Relaxed surfaces of MgCuZn (Imma)

Miller indices refer to the conventional cell with roughly a = 5.1 Å, b = 5.0 Å, c = 7.1 Å. A slab's termination, or an adsorbate's site, needn't be the most stable one. Unless it was free, the lattice is the bulk crystal's, which may come from another functional.

A (101) slab (8 Cu, 8 Mg and 8 Zn atoms), relaxed in r2SCAN with the first 8 atoms held:
24
Lattice="5.0048 0 0 2.4531 4.3624 0 0 0 29.1239" pbc="T T F"
Mg 3.804 0.761 12.758
Zn 3.758 3.662 13.281
Mg 1.26 2.201 13.803
Cu 0.055 0.032 15.321
Zn 2.557 0.032 15.321
Cu 3.784 2.213 15.321
Mg 1.304 2.226 16.839
Zn 3.81 0.765 17.361
Zn 5 1.461 7.058
Cu 2.554 1.454 7.31
Cu 6.248 3.694 7.31
Mg 3.752 3.658 8.554
Zn 6.223 2.176 9.212
Mg 3.753 0.732 9.763
Cu 1.272 0.742 11.235
Cu 4.999 2.926 11.235
Zn 2.506 2.93 11.25
Mg 3.766 3.667 17.869
Cu 2.559 1.502 19.391
Zn 5.076 1.506 19.399
Cu 6.292 3.676 19.391
Mg 3.787 3.679 20.911
Zn 1.335 2.245 21.52
Mg 3.809 0.764 21.865

A (101) slab (16 Cu, 16 Mg and 16 Zn atoms), relaxed in r2SCAN with the first 22 atoms held:
48
Lattice="5.0538 0 0 0 8.6401 0 0 0 30.6417" pbc="T T F"
Zn 3.79 2.128 11.763
Zn 1.263 6.448 11.763
Mg 1.263 0.703 12.285
Mg 3.79 5.023 12.285
Zn 3.79 0.677 13.803
Cu 0 2.837 13.803
Cu 2.527 2.837 13.803
Zn 1.263 4.997 13.803
Cu 0 7.158 13.803
Cu 2.527 7.158 13.803
Mg 1.263 0.652 15.321
Mg 3.79 4.972 15.321
Zn 1.263 3.547 15.843
Zn 3.79 7.867 15.843
Mg 3.79 2.122 16.366
Mg 1.263 6.442 16.366
Zn 1.263 2.096 17.883
Cu 0 4.256 17.883
Cu 2.527 4.256 17.883
Zn 3.79 6.416 17.883
Cu 0 8.576 17.883
Cu 2.527 8.576 17.883
Mg 3.79 2.153 7.25
Zn 1.263 0.958 7.638
Zn 3.79 5.004 7.689
Mg 1.263 3.759 8.165
Mg 3.79 7.857 8.21
Zn 1.263 7.891 9.633
Cu 2.534 1.39 9.748
Cu 5.047 1.39 9.748
Zn 3.79 3.57 9.739
Cu 2.53 5.763 9.715
Cu 5.05 5.763 9.715
Mg 1.263 3.561 11.225
Mg 3.79 7.868 11.247
Mg 3.79 2.05 19.394
Mg 1.263 6.414 19.383
Zn 1.263 0.595 19.924
Zn 3.79 4.943 19.937
Mg 1.263 3.558 20.347
Mg 3.79 7.864 20.642
Cu 0 1.451 21.853
Cu 2.527 1.451 21.853
Cu 0.049 5.672 21.881
Cu 2.478 5.672 21.881
Zn 3.79 3.529 22.121
Zn 1.263 7.826 22.065
Mg 1.263 3.558 23.23

A (011) slab (8 Cu, 8 Mg and 8 Zn atoms), relaxed in r2SCAN with the first 8 atoms held:
24
Lattice="5.0048 0 0 -2.5005 4.3354 0 0 0 29.1911" pbc="T T F"
Mg 4.926 0.045 12.818
Cu -0.099 2.948 13.319
Mg 2.382 1.515 13.82
Zn -0.124 1.517 15.372
Cu -1.374 3.685 15.372
Zn 1.128 3.685 15.372
Mg 2.375 1.519 16.924
Cu 4.855 0.087 17.424
Zn 1.216 0.721 7.147
Zn 2.487 2.922 7.147
Cu 3.765 0.716 7.337
Mg -0.021 2.903 8.643
Cu 2.431 1.487 9.22
Mg 4.937 0.039 9.765
Zn 2.427 0.043 11.279
Cu 1.174 2.213 11.266
Zn 3.68 2.212 11.279
Mg -0.168 2.988 17.923
Cu 3.578 0.824 19.448
Zn 1.078 0.825 19.458
Zn 2.328 2.99 19.458
Mg -0.195 3.004 21.073
Cu 2.315 1.553 21.481
Mg 4.785 0.127 21.964

A (211) slab (20 Cu, 20 Mg and 20 Zn atoms), relaxed in r2SCAN:
60
Lattice="8.6674 0 0 -2.7739 9.6176 0 0 0 25.007" pbc="T T F"
Cu 1.477 1.734 7.541
Mg 5.749 3.084 8.025
Mg 4.369 7.876 8.029
Zn 3.733 1.096 8.125
Zn 7.929 1.127 8.125
Zn 2.306 5.939 8.213
Zn 6.585 5.972 8.217
Cu 2.99 3.448 8.349
Mg 0.102 3.91 8.438
Cu 1.647 8.242 8.399
Mg -1.284 8.743 8.411
Cu 5.827 0.475 9.272
Cu 4.439 5.234 9.301
Mg 0.088 6.579 10.095
Mg 1.454 1.758 10.181
Zn 6.622 4.599 10.346
Zn 0.844 9.441 10.348
Zn 5.211 9.425 10.348
Cu 7.281 2.188 10.386
Zn 2.231 4.604 10.365
Cu 5.886 7.015 10.377
Mg 4.419 2.622 10.666
Mg 3.04 7.428 10.68
Cu 0.086 3.949 11.446
Cu -1.306 8.765 11.433
Mg 5.826 0.467 12.224
Mg 4.427 5.271 12.25
Cu 2.947 0.899 12.504
Zn 2.257 3.301 12.517
Zn 6.583 3.298 12.5
Cu 1.56 5.708 12.504
Zn 0.863 8.115 12.49
Zn 5.204 8.117 12.507
Mg 0.068 1.331 12.783
Mg -1.307 6.145 12.757
Cu 4.425 2.651 13.574
Cu 3.034 7.467 13.561
Mg 0.08 3.988 14.327
Mg -1.299 8.794 14.341
Cu 5.901 4.401 14.63
Zn 0.888 6.812 14.642
Cu 4.506 9.228 14.621
Zn 2.276 1.975 14.659
Zn 6.576 1.991 14.659
Zn 5.165 6.817 14.661
Mg 4.44 0.04 14.826
Mg 3.032 4.837 14.912
Cu 0.067 1.323 15.735
Cu -1.32 6.182 15.706
Mg 4.403 2.673 16.596
Cu 1.473 3.174 16.608
Mg 3.018 7.506 16.569
Cu 0.13 7.968 16.658
Zn 5.202 5.444 16.79
Zn 0.814 5.476 16.794
Zn 2.161 0.703 16.882
Zn 6.632 0.671 16.882
Mg 7.418 3.539 16.978
Mg 6.038 8.332 16.982
Cu 4.417 0.065 17.466

A (110) slab (16 Cu, 16 Mg and 16 Zn atoms), relaxed in r2SCAN:
48
Lattice="7.0415 0 0 0 7.114 0 0 0 28.5473" pbc="T T F"
Mg 2.588 0.845 7.374
Zn 1.842 3.561 8.029
Zn 5.228 0.164 8.052
Cu 0.071 1.646 8.215
Cu 3.353 5.425 8.207
Mg 4.606 2.869 8.697
Mg 0.764 6.104 8.822
Cu 0.024 3.585 9.827
Zn 5.287 5.377 9.766
Cu 3.534 0.047 9.906
Zn 1.802 1.847 9.889
Mg 6.129 0.94 10.713
Mg 2.625 4.49 10.718
Zn 1.735 0.039 11.605
Cu 3.527 1.833 11.624
Zn 5.277 3.615 11.58
Cu 7.032 5.385 11.591
Mg 0.893 2.735 12.515
Mg 4.429 6.276 12.505
Cu 7.033 0.063 13.378
Zn 5.296 1.858 13.38
Cu 3.529 3.636 13.373
Zn 1.753 5.393 13.382
Mg 2.619 0.961 14.269
Mg 6.14 4.524 14.278
Zn 5.273 0.092 15.166
Cu 0.008 1.849 15.174
Zn 1.775 3.627 15.167
Cu 3.512 5.422 15.169
Mg 4.413 2.75 16.032
Mg 0.908 6.324 16.043
Cu 0.006 3.652 16.924
Zn 5.256 5.446 16.943
Cu 3.511 0.1 16.956
Zn 1.757 1.871 16.967
Mg 6.146 0.995 17.829
Mg 2.608 4.545 17.834
Cu 0.014 5.438 18.641
Cu 3.545 1.9 18.72
Zn 5.323 3.638 18.658
Zn 1.766 0.108 18.781
Mg 4.284 6.496 19.725
Mg 1.085 2.616 19.851
Cu 6.874 0.06 20.34
Cu 3.592 3.839 20.333
Zn 5.362 1.924 20.518
Zn 1.708 5.321 20.495
Mg 6.108 4.641 21.174

A (121) slab (20 Cu, 20 Mg and 20 Zn atoms), relaxed in r2SCAN:
60
Lattice="8.6401 0 0 2.8375 9.599 0 0 0 25.0616" pbc="T T F"
Zn 3.535 6.86 7.334
Mg 6.443 0.712 7.995
Mg 7.892 5.551 7.98
Zn 3.571 0.321 8.238
Zn 5.037 5.064 8.184
Cu 5.707 7.42 8.332
Cu 10.101 7.479 8.28
Cu 4.306 2.593 8.408
Cu 8.736 2.639 8.368
Mg 2.163 4.572 8.447
Mg 3.552 9.417 8.467
Zn 6.506 3.34 9.198
Zn 7.892 8.122 9.215
Mg 2.175 2.03 10.095
Mg 3.586 6.835 10.181
Zn 7.895 1.575 10.392
Cu 4.321 4.038 10.383
Cu 8.635 4.008 10.395
Zn 9.351 6.39 10.375
Cu 5.719 8.786 10.368
Cu 10.026 8.785 10.404
Mg 5.034 1.138 10.684
Mg 6.445 5.946 10.661
Zn 2.153 4.653 11.474
Zn 3.565 9.446 11.465
Mg 6.503 3.372 12.245
Mg 7.921 8.16 12.225
Cu 2.899 0.523 12.505
Cu 7.228 0.512 12.542
Zn 3.611 2.922 12.531
Cu 8.634 5.332 12.519
Zn 5.029 7.721 12.531
Cu 4.322 5.321 12.556
Mg 9.359 2.472 12.817
Mg 10.778 7.283 12.836
Zn 5.068 1.191 13.587
Zn 6.494 5.996 13.597
Mg 2.187 4.706 14.378
Mg 3.614 9.497 14.401
Cu 2.9 1.806 14.678
Cu 7.226 1.836 14.667
Zn 7.967 4.269 14.669
Cu 4.34 6.656 14.693
Cu 8.672 6.658 14.658
Zn 9.348 9.052 14.687
Mg 6.472 8.607 14.881
Mg 5.046 3.813 14.967
Zn 2.166 7.321 15.847
Zn 9.355 2.504 15.863
Mg 5.059 1.271 16.615
Mg 6.507 6.026 16.594
Cu 7.125 3.205 16.694
Cu 2.915 3.251 16.654
Cu 4.352 8.023 16.729
Zn 3.651 5.523 16.824
Cu 8.598 7.963 16.782
Zn 2.185 0.78 16.878
Mg 7.97 0.293 17.082
Mg 9.418 5.131 17.067
Zn 6.523 8.583 17.727

A (103) slab (20 Cu, 20 Mg and 20 Zn atoms), relaxed in r2SCAN:
60
Lattice="8.6708 0 0 -2.9457 9.6689 0 0 0 24.9462" pbc="T T F"
Zn 3.612 7.701 7.335
Mg 0.597 4.135 8.032
Mg -0.899 8.979 7.995
Zn 1.42 7.029 8.143
Zn 2.977 2.232 8.247
Cu 5.711 7.06 8.323
Cu 4.99 9.413 8.33
Mg 5.054 0.238 8.418
Cu 7.176 2.247 8.399
Cu 6.475 4.537 8.389
Mg 3.588 5.042 8.42
Zn 0.726 1.529 9.185
Zn -0.759 6.385 9.178
Mg 5.025 2.85 10.084
Mg 3.517 7.676 10.178
Cu 2.857 0.851 10.335
Cu 2.101 3.296 10.339
Cu 1.378 5.719 10.337
Cu 0.659 8.116 10.331
Zn 7.202 0.842 10.383
Zn 5.712 5.729 10.359
Mg -0.771 3.724 10.638
Mg -2.254 8.561 10.621
Zn 5.015 0.213 11.414
Zn 3.543 5.043 11.409
Mg 0.694 1.532 12.23
Mg -0.766 6.368 12.188
Cu 5.73 4.392 12.45
Cu 6.457 1.967 12.473
Zn 1.39 4.395 12.479
Cu 4.984 6.802 12.473
Zn -0.092 9.208 12.467
Cu 4.239 9.212 12.496
Mg 3.55 2.402 12.716
Mg 2.064 7.235 12.758
Zn -0.771 3.722 13.532
Zn -2.245 8.561 13.538
Mg 5.014 0.21 14.308
Mg 3.552 5.042 14.325
Cu 2.142 0.638 14.607
Cu 1.386 3.083 14.611
Zn 5.712 3.093 14.563
Cu 0.639 5.488 14.615
Cu -0.08 7.885 14.61
Zn 4.257 7.875 14.588
Mg 6.451 5.927 14.768
Mg 7.889 1.084 14.863
Zn 3.518 2.405 15.761
Zn 2.057 7.218 15.768
Cu 5.738 1.687 16.547
Mg -0.811 3.696 16.528
Mg -2.291 8.561 16.526
Cu 4.979 4.19 16.616
Cu 4.258 6.543 16.623
Cu 3.494 9.066 16.557
Zn 1.267 1.702 16.7
Zn -0.122 6.575 16.803
Mg 0.701 9.468 16.914
Mg 2.197 4.625 16.951
Zn 6.357 5.903 17.612

A (100) slab (10 Cu, 10 Mg and 10 Zn atoms), relaxed in r2SCAN:
30
Lattice="5.0538 0 0 0 7.0415 0 0 0 26.8368" pbc="T T F"
Zn 1.263 1.77 7.313
Mg 3.79 2.532 8.409
Mg 1.263 4.534 8.375
Cu 2.538 0.01 8.598
Cu 5.043 0.01 8.598
Zn 3.79 5.181 9.505
Zn 1.263 1.789 9.747
Cu 2.533 3.536 10.93
Cu 5.048 3.536 10.93
Mg 1.263 6.104 10.936
Mg 3.79 0.887 10.968
Zn 3.79 5.301 12.139
Zn 1.263 1.773 12.192
Mg 3.79 2.634 13.418
Mg 1.263 4.428 13.418
Cu 0.007 7.036 13.418
Cu 2.52 7.036 13.418
Zn 1.263 1.773 14.645
Zn 3.79 5.301 14.698
Mg 3.79 0.887 15.869
Cu 2.533 3.536 15.907
Cu 5.048 3.536 15.907
Mg 1.263 6.104 15.901
Zn 1.263 1.789 17.09
Zn 3.79 5.181 17.332
Cu 2.538 0.01 18.239
Cu 5.043 0.01 18.239
Mg 3.79 2.532 18.428
Mg 1.263 4.534 18.462
Zn 1.263 1.77 19.524

A (001) slab (16 Cu, 16 Mg and 16 Zn atoms), relaxed in r2SCAN:
48
Lattice="5.0067 0 0 0 10.1077 0 0 0 28.4031" pbc="T T F"
Zn 1.211 1.263 7.276
Zn 3.796 1.263 7.276
Mg 0 3.759 8.057
Mg 0 8.876 8.057
Cu 2.503 2.56 8.922
Cu 2.503 10.075 8.922
Cu 2.503 5.112 8.995
Cu 2.503 7.522 8.995
Mg 0 6.317 9.743
Mg 0 1.263 9.914
Zn 1.249 3.788 10.693
Zn 3.757 3.788 10.693
Zn 1.249 8.847 10.693
Zn 3.757 8.847 10.693
Mg 2.503 6.317 11.538
Mg 2.503 1.263 11.564
Cu 0 5.052 12.431
Cu 0 7.582 12.431
Cu 0 0.006 12.455
Cu 0 2.521 12.455
Mg 2.503 3.797 13.354
Mg 2.503 8.838 13.354
Zn 1.257 1.263 14.214
Zn 3.75 1.263 14.214
Zn 1.247 6.317 14.189
Zn 3.76 6.317 14.189
Mg 0 3.784 15.049
Mg 0 8.851 15.049
Cu 2.503 5.06 15.948
Cu 2.503 7.575 15.948
Cu 2.503 2.528 15.972
Cu 2.503 10.106 15.972
Mg 0 6.317 16.839
Mg 0 1.263 16.865
Zn 1.254 3.793 17.711
Zn 3.753 3.793 17.711
Zn 1.254 8.842 17.711
Zn 3.753 8.842 17.711
Mg 2.503 6.317 18.49
Mg 2.503 1.263 18.66
Cu 0 0.059 19.408
Cu 0 2.468 19.408
Cu 0 5.021 19.481
Cu 0 7.614 19.481
Mg 2.503 3.822 20.347
Mg 2.503 8.812 20.347
Zn 1.293 6.317 21.127
Zn 3.714 6.317 21.127

A (013) slab (20 Cu, 20 Mg and 20 Zn atoms), relaxed in r2SCAN:
60
Lattice="8.7253 0 0 2.873 9.5925 0 0 0 24.964" pbc="T T F"
Cu 5.119 8.915 7.516
Mg 6.57 0.622 7.982
Mg 8.039 5.459 7.98
Zn 0.697 1.088 8.18
Zn 2.855 8.296 8.18
Zn 1.436 3.533 8.253
Cu 5.805 3.487 8.318
Zn 2.135 5.852 8.251
Cu 7.262 8.278 8.274
Mg 3.636 1.503 8.429
Mg 5.099 6.336 8.429
Cu 8.008 2.805 9.264
Cu 9.463 7.641 9.273
Mg 3.673 4.128 10.047
Mg 5.121 8.919 10.137
Cu 1.51 2.15 10.331
Cu 2.958 6.963 10.327
Zn 5.836 2.158 10.362
Zn 6.577 4.579 10.358
Zn 7.309 6.961 10.378
Zn 8.012 9.356 10.381
Mg 8.048 0.208 10.646
Mg 9.475 4.997 10.678
Cu 3.684 1.506 11.433
Cu 5.132 6.311 11.428
Mg 8.069 2.805 12.196
Mg 9.509 7.61 12.183
Zn 1.51 0.855 12.494
Cu 5.89 0.861 12.478
Zn 2.24 3.249 12.482
Zn 2.969 5.643 12.47
Cu 7.314 5.637 12.486
Zn 3.676 8.045 12.482
Mg 5.135 3.693 12.768
Mg 6.569 8.481 12.781
Cu 8.072 0.188 13.536
Cu 9.52 4.993 13.531
Mg 3.73 1.501 14.286
Mg 5.157 6.291 14.318
Zn 6.627 1.919 14.606
Cu 2.969 4.349 14.633
Zn 7.368 4.34 14.602
Zn 8.066 6.734 14.583
Cu 4.394 9.128 14.637
Zn 8.768 9.129 14.586
Mg 2.231 7.171 14.827
Mg 0.806 2.37 14.917
Cu 5.196 3.693 15.7
Cu 6.614 8.449 15.691
Mg 8.105 0.162 16.535
Mg 9.568 4.995 16.535
Cu 7.399 3.011 16.646
Zn 2.344 0.646 16.713
Zn 3.043 2.965 16.711
Cu 8.815 7.813 16.69
Zn 3.782 5.41 16.784
Zn 4.497 7.795 16.784
Mg 5.165 1.039 16.984
Mg 6.634 5.876 16.982
Cu 2.233 7.176 17.448

A (112) slab (20 Cu, 20 Mg and 20 Zn atoms), relaxed in r2SCAN:
60
Lattice="8.6708 0 0 -2.9479 8.2122 0 0 0 26.8311" pbc="T T F"
Zn -1.321 4.065 7.375
Cu 8.58 0.034 7.453
Mg 0.765 2.491 8.339
Mg 6.418 1.523 8.37
Zn 5.028 4.073 8.436
Mg 3.656 6.639 8.445
Zn -0.697 8.192 8.389
Mg 0.611 5.711 8.483
Cu -2.196 6.138 8.51
Cu 3.621 2.013 8.65
Zn 2.821 4.144 9.51
Cu 1.46 8.106 9.539
Cu 7.159 4.083 9.802
Zn -2.899 8.189 9.791
Mg 2.16 1.544 10.942
Mg 5.054 2.497 10.919
Zn 0.714 4.04 10.909
Cu 2.128 6.109 10.889
Mg -0.789 6.614 10.949
Zn 3.546 8.188 10.938
Cu 7.931 2.014 10.964
Mg 5.018 5.6 10.962
Cu 2.899 4.041 12.083
Zn 1.349 8.161 12.085
Cu 5.694 8.151 12.237
Zn -1.438 4.043 12.257
Mg 6.497 1.471 13.445
Cu 3.598 1.977 13.392
Mg 0.686 2.465 13.419
Zn 5.026 4.03 13.416
Mg 0.696 5.595 13.412
Cu 6.455 6.083 13.439
Mg 3.555 6.589 13.386
Zn -0.783 8.136 13.416
Zn 2.82 4.017 14.574
Cu 1.411 8.121 14.595
Cu 7.154 4.019 14.748
Zn 5.756 8.111 14.746
Mg 2.171 1.446 15.882
Cu 7.925 1.951 15.943
Mg 5.035 2.46 15.869
Zn 0.668 4.02 15.922
Mg 4.999 5.564 15.912
Cu 2.122 6.046 15.867
Mg -0.779 6.516 15.889
Zn 3.559 8.084 15.893
Cu 2.894 3.977 17.029
Zn 1.333 8.083 17.04
Zn 7.231 3.916 17.322
Cu 5.645 8.166 17.292
Cu 6.431 6.047 18.181
Cu 3.578 1.922 18.321
Mg 0.771 2.349 18.348
Mg 6.396 1.421 18.386
Zn 5.024 3.987 18.395
Zn -0.869 8.081 18.442
Mg 0.616 5.569 18.492
Mg 3.635 6.537 18.461
Cu 1.473 8.026 19.378
Zn 2.703 3.995 19.456

A (010) slab (10 Cu, 10 Mg and 10 Zn atoms), relaxed in r2SCAN with the first 12 atoms held:
30
Lattice="5.0067 0 0 0 7.0415 0 0 0 25.6911" pbc="T T F"
Mg 2.503 0.901 10.95
Mg 0 2.619 10.95
Zn 1.252 5.281 10.95
Zn 3.755 5.281 10.95
Cu 0 0 12.214
Cu 2.503 3.521 12.214
Zn 1.252 1.76 13.477
Zn 3.755 1.76 13.477
Mg 0 4.422 13.477
Mg 2.503 6.14 13.477
Cu 0 0 14.741
Cu 2.503 3.521 14.741
Cu 2.503 3.716 7.407
Cu 0 6.846 7.407
Mg 0 4.362 8.349
Mg 2.503 6.2 8.349
Zn 1.252 1.76 8.35
Zn 3.755 1.76 8.35
Cu 0 0.046 9.756
Cu 2.503 3.475 9.756
Mg 2.503 0.896 15.909
Mg 0 2.625 15.909
Zn 1.252 5.281 15.951
Zn 3.755 5.281 15.951
Cu 2.503 3.616 17.35
Cu 0 6.946 17.35
Zn 1.252 1.76 18.342
Zn 3.755 1.76 18.342
Mg 0 4.338 18.352
Mg 2.503 6.224 18.352

A (031) slab (28 Cu, 28 Mg and 28 Zn atoms), relaxed in r2SCAN:
84
Lattice="10.0135 0 0 -2.5034 10.8604 0 0 0 25.7886" pbc="T T F"
Cu -0.007 0.523 7.497
Mg -0.015 5.151 7.556
Mg 5.015 5.165 7.561
Zn 1.265 2.621 7.977
Zn 8.739 2.619 7.977
Zn 3.761 2.62 8.073
Zn 6.253 2.616 8.069
Cu -0.01 8.177 8.159
Cu 5.013 8.159 8.153
Mg 2.497 0.028 8.541
Mg 7.51 0.027 8.537
Cu 2.483 4.57 8.794
Cu 7.524 4.566 8.818
Mg 7.503 9.121 8.913
Mg 2.502 9.152 8.962
Cu 5.006 1.105 9.552
Zn -1.267 6.603 9.591
Zn 1.261 6.61 9.57
Zn 3.742 6.604 9.571
Zn 6.269 6.592 9.595
Cu 0.002 1.254 9.735
Mg -0.003 4.004 10.302
Mg 5.009 4.009 10.315
Cu 0.004 8.612 10.502
Cu 5.004 8.608 10.5
Mg 2.507 2.319 10.671
Mg 7.506 2.32 10.676
Cu 2.506 5.164 11.209
Cu 7.508 5.182 11.251
Zn -1.257 10.616 11.291
Zn 1.249 10.626 11.255
Zn 3.758 10.623 11.25
Zn 6.262 10.616 11.285
Mg 2.505 8.033 11.855
Mg 7.509 8.037 11.86
Cu 5.01 1.75 12.082
Cu -0.003 1.746 12.158
Mg -0.005 6.353 12.261
Mg 5.01 6.357 12.263
Zn 1.252 3.77 12.894
Zn 3.755 3.768 12.887
Zn 6.258 3.77 12.894
Zn 8.762 3.772 12.901
Cu 0 9.2 12.894
Cu 5.007 9.2 12.894
Mg 2.508 1.187 13.528
Mg 7.506 1.182 13.526
Cu 2.507 5.794 13.63
Cu 7.507 5.789 13.707
Mg 2.505 10.364 13.929
Mg 7.509 10.367 13.933
Cu 5.009 2.358 14.538
Zn -1.249 7.774 14.534
Zn 1.257 7.784 14.498
Zn 3.752 7.784 14.504
Zn 6.255 7.777 14.538
Cu -0.002 2.375 14.579
Mg -0.004 5.221 15.117
Mg 5.011 5.219 15.113
Cu -0.004 9.788 15.286
Cu 5.01 9.792 15.288
Mg 2.507 3.536 15.487
Mg 7.508 3.531 15.474
Cu 2.502 6.286 16.053
Zn 1.242 0.93 16.219
Zn 3.77 0.937 16.198
Zn 6.248 0.947 16.193
Zn 8.775 0.936 16.218
Cu 7.511 6.435 16.237
Mg 7.511 9.248 16.826
Mg 2.51 9.279 16.875
Cu 0.02 2.97 16.995
Cu 4.993 2.974 16.971
Mg 0.006 7.511 17.247
Mg 5.007 7.513 17.252
Cu 0.01 10.223 17.63
Cu 5 10.241 17.635
Zn 6.264 4.924 17.72
Zn 8.756 4.919 17.716
Zn 1.238 4.919 17.812
Zn 3.777 4.921 17.811
Mg 2.519 2.389 18.233
Mg 7.502 2.374 18.228
Cu 2.51 7.016 18.291
